Relaxed surfaces of Rb3Ag3Bi2 (R-3m)

Miller indices refer to the conventional cell with roughly a = 6.4 Å, c = 22.9 Å. A slab's termination, or an adsorbate's site, needn't be the most stable one. Unless it was free, the lattice is the bulk crystal's, which may come from another functional.

A (0001) slab (12 Ag, 8 Bi and 12 Rb atoms), relaxed in r2SCAN+rVV10:
32
Lattice="6.3663 0 0 0 11.0268 0 0 0 31.3162" pbc="T T F"
Rb 0 11.023 8.716
Rb 0 7.164 9.637
Bi 0 3.63 9.736
Bi 3.183 9.237 9.652
Rb 3.183 2.049 9.813
Ag 3.183 7.401 11.791
Ag 0 1.869 11.895
Ag 1.565 4.576 11.852
Ag 4.802 4.576 11.852
Ag 1.66 10.096 11.854
Ag 4.707 10.096 11.854
Rb 3.183 1.843 13.738
Rb 0 7.349 13.708
Bi 3.183 5.556 13.896
Bi 0 10.986 13.919
Rb 0 3.7 15.63
Rb 3.183 9.164 15.686
Bi 3.183 1.878 17.398
Bi 0 7.308 17.42
Rb 3.183 5.516 17.608
Rb 0 11.022 17.578
Ag 3.183 10.995 19.421
Ag 1.523 2.769 19.462
Ag 4.843 2.769 19.462
Ag 0 5.464 19.526
Ag 1.618 8.289 19.464
Ag 4.748 8.289 19.464
Rb 0 10.816 21.503
Bi 3.183 9.234 21.58
Bi 0 3.628 21.664
Rb 3.183 5.7 21.679
Rb 3.183 1.841 22.6

A (01-12) slab (18 Ag, 12 Bi and 18 Rb atoms), relaxed in r2SCAN+rVV10 with the first 20 atoms held:
48
Lattice="8.5396 0 0 0 12.7326 0 0 0 30.8296" pbc="T T F"
Ag 1.897 3.183 12.927
Rb 6.167 3.183 12.927
Ag 1.897 9.549 12.927
Rb 6.167 9.549 12.927
Rb 3.644 0 13.76
Rb 3.644 6.366 13.76
Bi 6.957 0 15.339
Bi 6.957 6.366 15.339
Ag 0.71 1.592 15.415
Ag 0.71 4.775 15.415
Ag 0.71 7.958 15.415
Ag 0.71 11.141 15.415
Bi 3.003 3.183 15.49
Bi 3.003 9.549 15.49
Rb 6.316 3.183 17.07
Rb 6.316 9.549 17.07
Rb 3.794 0 17.903
Ag 8.063 0 17.903
Rb 3.794 6.366 17.903
Ag 8.063 6.366 17.903
Rb 0.269 0.001 8.424
Ag 3.867 0.007 8.367
Rb 5.894 3.435 8.68
Rb 5.891 9.297 8.684
Bi 0.818 3.123 10.3
Bi 0.817 9.609 10.319
Ag 3.167 1.683 10.518
Ag 3.167 11.052 10.516
Bi 5.51 12.73 10.508
Ag 3.083 4.739 10.569
Bi 5.306 6.366 10.59
Ag 3.084 7.992 10.577
Rb 0.122 6.358 11.902
Rb 0.234 0.008 12.221
Rb 1.186 9.541 18.609
Rb 1.298 3.191 18.928
Bi 4.654 3.184 20.24
Ag 6.876 1.557 20.253
Ag 6.877 4.811 20.26
Ag 6.794 7.867 20.312
Bi 4.45 9.552 20.321
Ag 6.793 11.23 20.313
Bi 0.603 6.427 20.529
Bi 0.603 12.673 20.51
Rb 4.069 0.253 22.146
Rb 4.067 6.114 22.15
Rb 1.151 9.548 22.406
Ag 6.093 9.542 22.463

A (01-12) slab (18 Ag, 12 Bi and 18 Rb atoms), relaxed in r2SCAN+rVV10 with the first 20 atoms held:
48
Lattice="8.5396 0 0 0 12.7326 0 0 0 30.8296" pbc="T T F"
Ag 1.897 3.183 12.927
Rb 6.167 3.183 12.927
Ag 1.897 9.549 12.927
Rb 6.167 9.549 12.927
Rb 3.644 0 13.76
Rb 3.644 6.366 13.76
Bi 6.957 0 15.339
Bi 6.957 6.366 15.339
Ag 0.71 1.592 15.415
Ag 0.71 4.775 15.415
Ag 0.71 7.958 15.415
Ag 0.71 11.141 15.415
Bi 3.003 3.183 15.49
Bi 3.003 9.549 15.49
Rb 6.316 3.183 17.07
Rb 6.316 9.549 17.07
Rb 3.794 0 17.903
Ag 8.063 0 17.903
Rb 3.794 6.366 17.903
Ag 8.063 6.366 17.903
Ag 3.935 0.004 8.324
Rb 0.324 0 8.397
Rb 5.894 3.42 8.67
Rb 5.891 9.313 8.673
Bi 0.824 3.116 10.305
Bi 0.823 9.617 10.322
Ag 3.168 1.655 10.502
Ag 3.169 11.079 10.503
Bi 5.523 12.731 10.515
Ag 3.093 4.719 10.579
Bi 5.303 6.366 10.584
Ag 3.094 8.013 10.585
Rb 0.127 6.36 11.892
Rb 0.233 0.008 12.219
Rb 1.187 9.541 18.61
Rb 1.293 3.19 18.938
Ag 6.866 1.537 20.244
Bi 4.657 3.184 20.246
Ag 6.867 4.83 20.251
Ag 6.792 7.894 20.328
Bi 4.437 9.551 20.314
Ag 6.791 11.203 20.327
Bi 0.597 6.433 20.525
Bi 0.598 12.666 20.508
Rb 4.069 0.236 22.156
Rb 4.066 6.129 22.159
Rb 1.096 9.55 22.433
Ag 6.025 9.545 22.505

A (10-11) slab (18 Ag, 12 Bi and 18 Rb atoms), relaxed in r2SCAN+rVV10:
48
Lattice="6.3663 0 0 0 15.8483 0 0 0 31.9892" pbc="T T F"
Rb 3.183 3.782 7.754
Rb 0 11.036 8.139
Bi 0 5.572 8.982
Bi 3.183 13.419 9.033
Ag 3.183 10.714 10.233
Rb 0 0.262 10.356
Rb 3.183 7.25 10.438
Ag 1.47 3.963 10.707
Ag 4.897 3.963 10.707
Ag 1.36 12.576 10.947
Ag 5.006 12.576 10.947
Bi 0 10.159 11.825
Bi 3.183 2.145 11.927
Rb 0 6.581 12.737
Rb 3.183 14.599 12.957
Ag 3.183 4.593 13.284
Ag 0 12.526 13.472
Rb 0 2.711 13.714
Rb 3.183 10.655 13.759
Bi 3.183 7.089 14.577
Bi 0 15.021 14.699
Ag 1.586 5.262 15.947
Ag 4.78 5.262 15.947
Rb 3.183 1.279 15.995
Rb 0 9.203 15.995
Ag 1.586 13.144 16.043
Ag 4.78 13.144 16.043
Bi 0 3.385 17.29
Bi 3.183 11.317 17.412
Rb 3.183 7.751 18.23
Rb 0 15.695 18.276
Ag 0 5.88 18.517
Ag 3.183 13.812 18.706
Rb 3.183 3.807 19.032
Rb 0 11.825 19.252
Bi 3.183 0.412 20.062
Bi 0 8.247 20.164
Ag 1.36 5.829 21.043
Ag 5.006 5.829 21.043
Ag 1.47 14.443 21.282
Ag 4.897 14.443 21.282
Rb 0 2.295 21.633
Rb 3.183 11.155 21.551
Ag 3.183 7.692 21.756
Bi 3.183 4.987 22.956
Bi 0 12.834 23.007
Rb 0 7.37 23.851
Rb 3.183 14.623 24.236

A (20-25) slab (30 Ag, 20 Bi and 30 Rb atoms), relaxed in r2SCAN+rVV10 with the first 26 atoms held:
80
Lattice="12.7326 0 0 -3.1832 17.9471 0 0 0 27.7397" pbc="T T F"
Bi 3.183 17.57 12.184
Bi 9.549 17.57 12.184
Ag 0 2.37 12.686
Ag 6.366 2.37 12.686
Ag -1.592 11.343 12.686
Ag 1.592 11.343 12.686
Ag 4.775 11.343 12.686
Ag 7.958 11.343 12.686
Bi 0 5.116 13.188
Bi 6.366 5.116 13.188
Rb 3.183 0.707 13.677
Rb 9.549 0.707 13.677
Rb 3.183 7.562 13.87
Rb 9.549 7.562 13.87
Rb 3.183 14.417 14.063
Rb 9.549 14.417 14.063
Bi 0 10.008 14.552
Bi 6.366 10.008 14.552
Ag 1.592 3.781 15.054
Ag 4.775 3.781 15.054
Ag 7.958 3.781 15.054
Ag 11.141 3.781 15.054
Ag 0 12.755 15.054
Ag 6.366 12.755 15.054
Bi 0 15.501 15.556
Bi 6.366 15.501 15.556
Rb 3.182 17.784 7.778
Rb 9.552 17.782 7.797
Ag 5.098 8.07 8.124
Ag 7.781 8.156 8.18
Bi 3.199 1.954 8.347
Bi 9.535 1.951 8.349
Ag 0.07 7.681 8.475
Rb 6.363 4.356 8.649
Rb 0.002 4.149 8.877
Rb 6.345 11.405 9.04
Rb 0 11.181 9.056
Bi 2.73 7.398 9.368
Bi 10.14 7.366 9.359
Ag 9.634 9.907 10.403
Ag 1.715 1.021 10.489
Ag 11.025 1.035 10.493
Ag 4.705 1.065 10.482
Ag 8.027 1.068 10.484
Ag 3.11 9.936 10.452
Bi 3.194 12.71 10.808
Bi 9.523 12.68 10.797
Rb 6.366 8.181 11.296
Rb -0.002 15.253 11.41
Rb 6.357 15.283 11.431
Rb 3.185 4.184 11.466
Rb 9.549 4.188 11.466
Rb 0.041 8.231 11.611
Rb -0.022 0.322 16.04
Rb 6.353 0.251 16.016
Rb -0.125 6.928 16.155
Rb 9.548 10.734 16.303
Rb 3.075 10.641 16.436
Rb 6.254 7.001 16.648
Bi 9.538 2.382 16.944
Bi 3.218 2.402 16.955
Ag 9.571 5.163 17.244
Ag 1.704 13.918 17.208
Ag 8.043 13.905 17.21
Ag 2.976 5.172 17.281
Ag -2.133 15.026 17.286
Ag 4.293 14.955 17.302
Ag 5.628 12.588 17.692
Ag -0.749 12.705 17.673
Bi 9.699 7.59 18.543
Rb 6.401 3.808 18.627
Rb -0.025 3.968 18.714
Bi 2.531 7.504 18.686
Ag -0.293 7.378 19.185
Bi 3.407 13.218 19.354
Bi 9.768 13.245 19.351
Rb 0.326 15.835 19.502
Rb 6.684 15.715 19.59
Rb 7.273 10.229 19.737
Rb 0.564 10.511 19.898

A (20-25) slab (30 Ag, 20 Bi and 30 Rb atoms), relaxed in r2SCAN+rVV10 with the first 26 atoms held:
80
Lattice="12.7326 0 0 -3.1832 17.9471 0 0 0 27.7397" pbc="T T F"
Bi 3.183 17.57 12.184
Bi 9.549 17.57 12.184
Ag 0 2.37 12.686
Ag 6.366 2.37 12.686
Ag -1.592 11.343 12.686
Ag 1.592 11.343 12.686
Ag 4.775 11.343 12.686
Ag 7.958 11.343 12.686
Bi 0 5.116 13.188
Bi 6.366 5.116 13.188
Rb 3.183 0.707 13.677
Rb 9.549 0.707 13.677
Rb 3.183 7.562 13.87
Rb 9.549 7.562 13.87
Rb 3.183 14.417 14.063
Rb 9.549 14.417 14.063
Bi 0 10.008 14.552
Bi 6.366 10.008 14.552
Ag 1.592 3.781 15.054
Ag 4.775 3.781 15.054
Ag 7.958 3.781 15.054
Ag 11.141 3.781 15.054
Ag 0 12.755 15.054
Ag 6.366 12.755 15.054
Bi 0 15.501 15.556
Bi 6.366 15.501 15.556
Rb 3.182 17.81 7.763
Rb 9.55 17.794 7.791
Ag 5.03 8.173 8.171
Ag 7.717 8.182 8.178
Bi 3.201 1.966 8.354
Bi 9.533 1.964 8.354
Ag 0.007 7.658 8.499
Rb 6.366 4.434 8.644
Rb 0.001 4.164 8.91
Rb 6.359 11.435 9.022
Rb -0.002 11.159 9.054
Bi 2.686 7.358 9.393
Bi 10.061 7.357 9.391
Ag 3.116 9.911 10.429
Ag 9.61 9.908 10.422
Ag 1.716 1.024 10.492
Ag 11.021 1.031 10.493
Ag 4.709 1.07 10.483
Ag 8.025 1.069 10.483
Bi 3.195 12.688 10.797
Bi 9.529 12.684 10.798
Rb 6.363 8.19 11.299
Rb 0.001 15.233 11.416
Rb 6.355 15.27 11.438
Rb 3.188 4.181 11.478
Rb 9.544 4.183 11.479
Rb 0.003 8.235 11.616
Rb -0.028 0.328 16.043
Rb 6.351 0.259 16.018
Rb -0.117 6.925 16.152
Rb 9.546 10.744 16.3
Rb 3.075 10.647 16.435
Rb 6.253 7.008 16.652
Bi 9.537 2.391 16.95
Bi 3.217 2.407 16.96
Ag 1.703 13.92 17.212
Ag 8.042 13.91 17.214
Ag 2.981 5.174 17.296
Ag 9.575 5.168 17.252
Ag -2.135 15.039 17.291
Ag 4.293 14.964 17.306
Ag 5.623 12.594 17.692
Ag -0.757 12.715 17.672
Bi 9.706 7.606 18.527
Rb 6.398 3.822 18.633
Rb -0.025 3.979 18.725
Bi 2.54 7.513 18.689
Ag -0.288 7.393 19.181
Bi 3.408 13.231 19.36
Bi 9.767 13.259 19.359
Rb 0.332 15.852 19.498
Rb 6.685 15.72 19.596
Rb 7.278 10.238 19.734
Rb 0.575 10.523 19.895

A (02-27) slab (30 Ag, 20 Bi and 30 Rb atoms), relaxed in r2SCAN+rVV10 with the first 26 atoms held:
80
Lattice="12.7326 0 0 3.1832 20.0788 0 0 0 26.4828" pbc="T T F"
Bi 6.366 4.573 11.766
Bi 12.733 4.573 11.766
Rb 3.183 19.197 12.001
Rb 9.549 19.197 12.001
Rb 6.366 16.546 12.183
Rb 12.733 16.546 12.183
Rb 3.183 13.896 12.365
Rb 9.549 13.896 12.365
Bi 3.183 8.441 12.6
Bi 9.549 8.441 12.6
Ag 3.183 0.604 13.241
Ag 9.549 0.604 13.241
Ag 4.775 10.644 13.241
Ag 7.958 10.644 13.241
Ag 11.141 10.644 13.241
Ag 14.324 10.644 13.241
Bi 6.366 12.846 13.883
Bi 12.733 12.846 13.883
Rb 6.366 7.391 14.118
Rb 12.733 7.391 14.118
Rb 3.183 4.741 14.3
Rb 9.549 4.741 14.3
Rb 6.366 2.09 14.482
Rb 12.733 2.09 14.482
Bi 3.183 16.714 14.717
Bi 9.549 16.714 14.717
Rb 6.529 17.004 7.93
Rb 12.57 17.001 7.93
Bi 12.751 12.114 8.349
Rb 12.733 0.063 8.428
Bi 6.348 12.112 8.35
Ag 12.735 3.626 9.208
Ag 4.743 14.21 9.228
Ag 14.358 14.21 9.226
Ag 6.368 3.246 9.345
Ag 7.997 14.158 9.279
Ag 11.101 14.157 9.28
Rb 3.182 10.971 9.592
Rb 9.55 10.984 9.572
Bi 3.183 16.474 9.718
Bi 9.548 16.393 9.855
Rb 3.215 5.41 10.023
Rb 9.52 5.409 10.023
Bi 3.195 0.163 10.436
Bi 9.54 0.163 10.436
Rb 6.365 8.738 10.522
Rb 12.732 8.732 10.501
Ag 6.352 12.414 11.109
Ag 12.748 12.415 11.109
Ag 1.615 2.314 11.173
Ag 11.12 2.314 11.172
Ag 4.611 2.376 11.312
Ag 8.124 2.376 11.313
Ag 7.792 18.911 15.169
Ag 11.305 18.911 15.17
Ag 4.796 18.973 15.311
Ag 14.301 18.973 15.31
Ag 3.168 8.872 15.374
Ag 9.564 8.873 15.374
Bi 3.192 1.045 16.047
Bi 9.538 1.045 16.047
Rb 9.551 12.549 15.961
Rb 3.184 12.555 15.981
Rb 6.396 15.878 16.46
Rb 12.701 15.877 16.46
Bi 6.368 4.894 16.628
Bi 12.733 4.813 16.765
Rb 6.366 10.303 16.91
Rb 12.733 10.316 16.89
Ag 9.548 18.041 17.138
Ag 4.815 7.13 17.203
Ag 7.919 7.129 17.203
Ag 1.558 7.077 17.257
Ag 11.173 7.077 17.255
Ag 3.181 17.661 17.274
Rb 12.732 1.146 18.055
Bi 3.165 9.173 18.133
Bi 9.568 9.175 18.132
Rb 3.346 4.286 18.553
Rb 9.387 4.283 18.553

A (12-32) slab (15 Ag, 10 Bi and 15 Rb atoms), relaxed in r2SCAN+rVV10 with the first 12 atoms held:
40
Lattice="10.6515 0 0 0.7637 12.3855 0 0 0 26.1541" pbc="T T F"
Rb 10.532 1.747 11.708
Rb 3.805 3.038 12.052
Ag 4.187 9.23 12.052
Rb 7.73 4.329 12.395
Bi 5.074 6.777 13.046
Ag 7.228 0.701 13.077
Ag 2.284 6.894 13.077
Bi 10.146 7.01 13.108
Rb 7.49 9.458 13.759
Ag 0.382 4.557 14.102
Rb 0.764 10.749 14.102
Rb 4.689 12.04 14.446
Rb 9.319 1.318 7.753
Rb 4 1.432 8.172
Bi 6.606 3.896 8.895
Bi 1.357 3.867 8.969
Ag 9.302 4.334 9.251
Rb 3.91 6.309 9.322
Ag 4.71 9.937 9.38
Rb 7.652 7.606 10.169
Rb 0.932 8.926 10.202
Ag 7.006 1.559 10.307
Bi 8.878 11.398 10.906
Bi 3.299 11.696 10.97
Ag 6.126 11.665 11.078
Ag 0.591 5.281 11.197
Ag 9.062 1.943 15.027
Ag 3.997 8.471 14.997
Bi 1.225 2.018 15.167
Bi 6.348 2.351 15.199
Rb 3.647 4.635 15.972
Rb 7.576 6.215 15.979
Ag 7.993 12.194 16.002
Ag 10.353 3.769 16.668
Rb 0.812 7.434 16.787
Ag 6.103 10.086 17.041
Bi 8.824 9.795 17.101
Bi 3.27 10.125 17.157
Ag 4.617 7.83 17.709
Rb 10.291 0.113 18.16

A (12-32) slab (15 Ag, 10 Bi and 15 Rb atoms), relaxed in r2SCAN+rVV10 with the first 12 atoms held:
40
Lattice="10.6515 0 0 0.7637 12.3855 0 0 0 26.1541" pbc="T T F"
Rb 10.532 1.747 11.708
Rb 3.805 3.038 12.052
Ag 4.187 9.23 12.052
Rb 7.73 4.329 12.395
Bi 5.074 6.777 13.046
Ag 7.228 0.701 13.077
Ag 2.284 6.894 13.077
Bi 10.146 7.01 13.108
Rb 7.49 9.458 13.759
Ag 0.382 4.557 14.102
Rb 0.764 10.749 14.102
Rb 4.689 12.04 14.446
Rb 9.312 1.312 7.756
Rb 3.988 1.405 8.178
Bi 6.59 3.891 8.903
Bi 1.348 3.864 8.963
Ag 9.29 4.33 9.258
Rb 3.902 6.314 9.32
Ag 4.652 9.943 9.364
Rb 7.633 7.619 10.157
Rb 0.931 8.927 10.199
Ag 6.998 1.548 10.305
Bi 8.883 11.398 10.914
Bi 3.288 11.704 11.003
Ag 6.122 11.636 11.069
Ag 0.589 5.285 11.191
Ag 9.067 1.993 15.038
Ag 4.003 8.472 15
Bi 1.238 2.019 15.14
Bi 6.342 2.342 15.197
Rb 3.654 4.642 15.976
Rb 7.609 6.183 15.977
Ag 8.013 12.195 15.993
Ag 10.431 3.769 16.702
Rb 0.826 7.42 16.785
Ag 6.119 10.092 17.037
Bi 8.845 9.8 17.104
Bi 3.28 10.116 17.17
Ag 4.653 7.834 17.704
Rb 10.304 0.141 18.153

A (11-26) slab (24 Ag, 16 Bi and 24 Rb atoms), relaxed in r2SCAN+rVV10 with the first 10 atoms held:
64
Lattice="10.6515 0 0 -3.8051 10.3494 0 0 0 35.7574" pbc="T T F"
Rb 2.278 4.754 16.652
Ag 5.701 9.928 16.652
Bi 4.814 1.77 17.767
Ag 7.603 1.816 17.879
Rb -1.647 5.269 17.884
Ag 5.701 6.991 17.879
Rb 2.397 8.714 17.873
Bi -0.258 1.863 17.99
Ag 5.701 4.054 19.106
Rb -1.527 9.229 19.106
Bi 2.269 4.362 8.174
Rb 5.381 7.134 8.186
Rb 4.49 1.336 8.91
Rb 9.59 1.239 9.322
Ag 2.423 6.815 9.54
Rb -0.706 5.621 10.142
Bi -2.219 8.991 10.349
Ag 1.542 2.828 10.478
Bi 3.317 9.237 10.532
Ag 3.674 4.474 10.623
Ag 0.579 8.874 10.71
Ag 2.673 0.728 11.895
Rb 6.274 6.24 12.183
Bi 8.679 3.192 12.745
Ag -1.269 8.301 12.949
Rb 2.163 6.604 13.008
Rb 6.075 10.106 12.972
Bi 3.629 3.115 13.096
Ag 0.798 3.227 13.122
Rb 6.063 0.302 13.956
Ag -1.094 5.451 14.132
Bi 4.789 7.632 15.345
Ag 9.577 2.555 15.38
Rb 6.262 4.183 15.439
Rb 2.166 0.774 15.452
Bi -0.285 7.737 15.517
Ag 7.581 7.707 15.473
Bi 1.015 6.277 20.219
Rb 2.419 2.919 20.27
Ag 3.798 6.278 20.277
Rb 5.105 9.785 20.305
Ag 5.611 1.086 20.4
Bi 6.584 6.346 20.429
Ag 1.8 8.568 21.613
Rb 9.09 3.311 21.685
Bi 0.932 0.519 22.516
Rb -1.432 7.272 22.717
Ag 3.716 0.427 22.761
Ag 1.906 5.631 22.796
Rb 5.288 3.903 22.86
Bi 6.501 0.456 23.041
Rb 4.963 7.812 23.57
Ag 1.824 2.797 23.884
Ag -2.023 9.96 24.977
Ag 0.05 4.828 25.158
Bi 7.914 4.622 25.314
Bi 2.816 4.998 25.381
Rb 1.157 8.272 25.481
Ag 7.605 7.447 25.597
Rb 9.788 1.477 25.996
Rb 4.345 1.771 26.264
Ag -1.19 6.347 27.182
Bi -1.962 9.123 27.64
Rb 5.729 6.124 27.94

A (01-15) slab (9 Ag, 6 Bi and 9 Rb atoms), relaxed in r2SCAN+rVV10 with the first 8 atoms held:
24
Lattice="6.3663 0 0 3.1832 11.9938 0 0 0 25.7783" pbc="T T F"
Bi 3.183 6.809 11.493
Rb 6.366 0.227 12.225
Rb 3.183 2.868 12.513
Ag 4.775 8.864 12.513
Ag 7.958 8.864 12.513
Rb 6.366 5.508 12.802
Bi 6.366 10.92 13.533
Ag 3.183 6.752 14.285
Bi 6.366 11.111 7.975
Rb 3.183 3.693 8.08
Rb 3.183 9.733 8.938
Ag 1.505 0.976 9.209
Ag 4.861 0.976 9.209
Rb 6.366 7.215 9.442
Bi 6.366 3.19 10.039
Ag 6.366 10.902 10.725
Bi 6.366 2.512 15.104
Rb 3.183 10.331 15.512
Ag 1.723 4.666 15.801
Ag 4.643 4.666 15.801
Rb 6.366 7.892 15.941
Rb 3.183 1.495 16.675
Bi 3.183 6.621 17.12
Ag 6.366 3.572 17.656

A (02-27) slab (15 Ag, 10 Bi and 15 Rb atoms), relaxed in r2SCAN+rVV10 with the first 13 atoms held:
40
Lattice="6.3663 0 0 3.1832 20.0788 0 0 0 26.3008" pbc="T T F"
Bi 6.366 4.573 11.766
Rb 3.183 19.197 12.001
Rb 6.366 16.546 12.183
Rb 3.183 13.896 12.365
Bi 3.183 8.441 12.6
Ag 3.183 0.604 13.241
Ag 4.775 10.644 13.241
Ag 7.958 10.644 13.241
Bi 6.366 12.846 13.883
Rb 6.366 7.391 14.118
Rb 3.183 4.741 14.3
Rb 6.366 2.09 14.482
Bi 3.183 16.714 14.717
Rb 6.366 16.594 7.669
Rb 6.367 0.045 8.418
Bi 6.367 12.108 8.356
Ag 6.369 3.626 9.187
Ag 4.679 14.141 9.239
Ag 8.055 14.14 9.237
Rb 3.183 10.935 9.587
Bi 3.183 16.466 9.674
Rb 3.184 5.433 10.004
Bi 3.185 0.147 10.413
Rb 6.366 8.723 10.521
Ag 6.366 12.426 11.111
Ag 1.661 2.348 11.157
Ag 4.708 2.348 11.157
Ag 4.9 18.932 15.103
Ag 7.831 18.932 15.102
Ag 3.181 8.887 15.37
Bi 3.182 1.002 16.021
Rb 3.183 12.552 15.976
Rb 6.365 15.943 16.458
Bi 6.364 4.882 16.632
Rb 6.364 10.28 16.9
Ag 3.181 18.14 17.093
Ag 1.601 7.078 17.194
Ag 4.759 7.078 17.191
Bi 3.18 9.173 18.133
Rb 3.18 4.04 18.435

A (12-32) slab (30 Ag, 20 Bi and 30 Rb atoms), relaxed in r2SCAN+rVV10 with the first 24 atoms held:
80
Lattice="12.409 0 0 -1.3111 21.2626 0 0 0 26.1541" pbc="T T F"
Rb 1.736 0.227 11.708
Rb 1.08 10.858 11.708
Rb 2.611 7.02 12.052
Ag 8.815 7.02 12.052
Rb 1.955 17.652 12.052
Ag 8.16 17.652 12.052
Rb 4.141 3.182 12.395
Rb 3.485 13.814 12.395
Bi 6.421 5.984 13.046
Bi 5.765 16.615 13.046
Bi 6.966 0.936 13.108
Ag 0.489 3.46 13.077
Ag 6.366 8.776 13.077
Bi 6.31 11.567 13.108
Ag -0.167 14.091 13.077
Ag 5.71 19.407 13.077
Rb 9.246 3.737 13.759
Rb 8.59 14.369 13.759
Ag 3.916 10.531 14.102
Rb 10.12 10.531 14.102
Ag 3.26 21.162 14.102
Rb 9.465 21.162 14.102
Rb 11.651 6.693 14.446
Rb 10.995 17.324 14.446
Rb 1.242 1.377 7.73
Rb 0.918 6.642 8.056
Rb 0.337 17.291 8.118
Ag 5.283 11.042 8.47
Bi 3.643 4.311 8.903
Bi 3.081 9.537 9.003
Bi 3.08 15.081 9.025
Bi 2.623 20.152 8.978
Ag 2.926 12.358 9.111
Ag 4.205 1.631 9.262
Rb 5.3 17.836 9.323
Ag 9.589 6.501 9.424
Rb 5.854 7.189 9.369
Ag 8.964 17.004 9.461
Rb 7.369 3.448 10.155
Rb 8.525 10.277 10.179
Rb 6.742 14.097 10.191
Ag 0.731 14.16 10.17
Rb 7.681 20.889 10.22
Ag 1.341 3.706 10.286
Bi 11.282 2.445 10.922
Bi 10.633 13.146 10.933
Bi 10.563 18.697 10.941
Bi 11.288 8.011 10.996
Ag 11.402 5.202 11.105
Ag 10.881 15.881 11.118
Ag 4.683 10.37 11.168
Ag 4.005 21.009 11.186
Ag 1.984 1.718 15.049
Ag 8.07 7.173 14.968
Ag 1.194 12.301 15.036
Ag 7.393 17.813 14.986
Bi 2.105 4.475 15.232
Bi 1.512 9.486 15.213
Bi 1.443 15.036 15.221
Bi 0.787 20.171 15.158
Ag 12.046 3.214 15.868
Rb 4.395 7.294 15.934
Rb 6.017 3.472 15.999
Ag 11.344 14.022 15.984
Rb 5.333 14.086 15.963
Rb 3.551 17.905 15.975
Ag 3.797 0.419 16.73
Ag 3.112 11.178 16.693
Rb 6.776 10.346 16.832
Rb 6.221 20.993 16.786
Ag 9.181 5.289 16.892
Ag 9.149 15.824 17.043
Bi 8.996 13.102 17.129
Bi 9.452 8.03 17.176
Bi 8.994 18.646 17.151
Bi 9.743 2.609 17.251
Ag 6.793 17.14 17.685
Rb -0.671 10.891 18.036
Rb 0.06 0.278 18.098
Rb -0.264 5.542 18.424

A (12-32) slab (30 Ag, 20 Bi and 30 Rb atoms), relaxed in r2SCAN+rVV10 with the first 24 atoms held:
80
Lattice="12.409 0 0 -1.3111 21.2626 0 0 0 26.1541" pbc="T T F"
Rb 1.736 0.227 11.708
Rb 1.08 10.858 11.708
Rb 2.611 7.02 12.052
Ag 8.815 7.02 12.052
Rb 1.955 17.652 12.052
Ag 8.16 17.652 12.052
Rb 4.141 3.182 12.395
Rb 3.485 13.814 12.395
Bi 6.421 5.984 13.046
Bi 5.765 16.615 13.046
Bi 6.966 0.936 13.108
Ag 0.489 3.46 13.077
Ag 6.366 8.776 13.077
Bi 6.31 11.567 13.108
Ag -0.167 14.091 13.077
Ag 5.71 19.407 13.077
Rb 9.246 3.737 13.759
Rb 8.59 14.369 13.759
Ag 3.916 10.531 14.102
Rb 10.12 10.531 14.102
Ag 3.26 21.162 14.102
Rb 9.465 21.162 14.102
Rb 11.651 6.693 14.446
Rb 10.995 17.324 14.446
Rb 1.232 1.394 7.73
Rb 0.887 6.659 8.06
Rb 0.309 17.294 8.123
Ag 5.276 11.082 8.481
Bi 3.635 4.328 8.911
Bi 3.093 9.542 8.992
Bi 3.076 15.097 9.035
Bi 2.617 20.162 8.968
Ag 2.911 12.371 9.107
Ag 4.203 1.643 9.264
Rb 5.304 17.849 9.326
Ag 9.579 6.56 9.398
Rb 5.867 7.198 9.357
Ag 8.955 17.103 9.422
Rb 7.39 3.482 10.145
Rb 8.516 10.273 10.17
Rb 6.777 14.129 10.188
Ag 0.72 14.17 10.168
Rb 7.684 20.896 10.219
Ag 1.329 3.721 10.289
Bi 11.286 2.443 10.928
Bi 10.641 13.13 10.942
Bi 11.288 8.022 11.022
Bi 10.573 18.705 10.979
Ag 11.366 5.207 11.091
Ag 10.819 15.874 11.101
Ag 4.682 10.368 11.169
Ag 4.009 21.014 11.179
Ag 8.067 7.168 14.975
Ag 7.393 17.814 14.985
Ag 2.02 1.713 15.064
Ag 1.257 12.308 15.053
Bi 0.788 20.16 15.132
Bi 2.101 4.476 15.226
Bi 1.502 9.478 15.175
Bi 1.435 15.052 15.212
Ag 12.057 3.199 15.865
Rb 4.391 7.286 15.935
Rb 5.997 3.438 16.009
Ag 11.356 14.012 15.987
Rb 5.298 14.054 15.966
Rb 3.559 17.909 15.984
Ag 3.121 11.079 16.732
Ag 3.807 0.36 16.756
Rb 6.772 10.334 16.828
Rb 6.208 20.984 16.797
Ag 9.184 5.276 16.89
Ag 9.165 15.811 17.047
Bi 9 13.085 17.119
Bi 9.751 2.592 17.243
Bi 9.458 8.02 17.186
Bi 8.983 18.64 17.162
Ag 6.8 17.1 17.673
Rb -0.642 10.889 18.032
Rb 0.091 0.261 18.094
Rb -0.255 5.526 18.424

A (11-20) slab (12 Ag, 8 Bi and 12 Rb atoms), relaxed in r2SCAN+rVV10:
32
Lattice="8.5396 0 0 3.7935 9.9531 0 0 0 28.6326" pbc="T T F"
Ag 9.29 8.023 8.695
Rb 3.702 5.634 9.207
Rb 8.529 4.162 9.356
Bi 5.383 2.452 9.5
Rb 0.093 0.064 9.719
Ag 3.999 0.112 9.747
Bi 6.828 7.404 9.759
Ag 3.223 2.499 11.237
Ag 9.15 7.254 11.376
Ag 2.019 4.907 12.605
Bi 3.097 7.457 12.63
Rb 6.07 0.762 12.738
Bi 9.361 2.416 12.666
Rb 6.11 4.858 12.705
Rb 6.326 9.172 12.916
Ag 3.153 2.494 14.303
Ag 9.32 7.47 14.33
Rb 8.699 4.196 15.716
Rb 3.697 5.738 15.894
Rb 12.276 9.835 15.928
Bi 5.47 2.481 16.002
Bi 6.988 7.393 15.966
Ag 8.186 9.883 16.028
Ag 2.984 2.277 17.256
Ag 9.39 7.476 17.396
Bi 9.201 2.428 18.873
Rb 6.259 5.041 18.913
Ag 10.166 5.088 18.885
Bi 3.009 7.428 19.133
Rb 6.156 9.139 19.277
Rb 6.075 0.658 19.425
Ag 3.123 3.047 19.938
